Relaxed structures from a DFT study of the gas-phase ligand exchange In(CH3)3 + AlI3 → In(CH3)2I + Al(CH3)I2

They can include metastable forms and fragments. Learned potentials proposed many of the starting structures.

A free molecule (2 C, 6 H, 1 I and 1 In atoms, singlet), relaxed in ωB97X-D3(BJ):
10
pbc="F F F"
In 0.105 -0.309 0.299
C 1.828 0.681 -0.462
H 1.583 1.414 -1.244
H 2.521 -0.069 -0.871
H 2.34 1.195 0.366
C -1.997 -0.194 -0.017
H -2.373 -1.188 -0.301
H -2.266 0.533 -0.796
H -2.485 0.092 0.927
I 0.744 -2.155 2.1

The products' complex (1 Al, 3 C, 9 H, 3 I and 1 In atoms, singlet), relaxed in ωB97X-D3(BJ):
17
pbc="F F F"
In -0.459 -0.752 -1.085
C 1.409 1.638 1.971
H 2.052 1.268 2.787
H 1.902 1.4 1.015
H 1.349 2.735 2.06
C 1.487 -0.076 -1.612
H 2.224 -0.483 -0.905
H 1.756 -0.398 -2.629
H 1.521 1.022 -1.567
C -2.078 -1.897 -1.843
H -2.884 -1.911 -1.096
H -2.463 -1.455 -2.775
H -1.761 -2.93 -2.046
Al -0.353 0.847 2.077
I -1.746 1.558 -0.01
I -1.778 1.142 4.071
I -0.177 -1.709 1.59

An intermediate (1 Al, 3 C, 9 H, 3 I and 1 In atoms, singlet), relaxed in ωB97X-D3(BJ):
17
pbc="F F F"
In -0.437 -0.119 0.938
C -2.089 -1.401 0.604
H -2.425 -1.847 1.552
H -2.93 -0.852 0.156
H -1.782 -2.21 -0.075
C 0.186 1.699 1.822
H 0.311 1.562 2.906
H -0.549 2.498 1.647
H 1.152 1.991 1.387
C 0.006 0.292 -1.576
H 0.387 0.684 -2.539
H -0.787 -0.42 -1.844
H -0.431 1.201 -1.125
Al 1.814 -0.475 -1.177
I 3.435 1.363 -0.822
I 1.782 -1.827 1.071
I 2.356 -2.137 -2.923
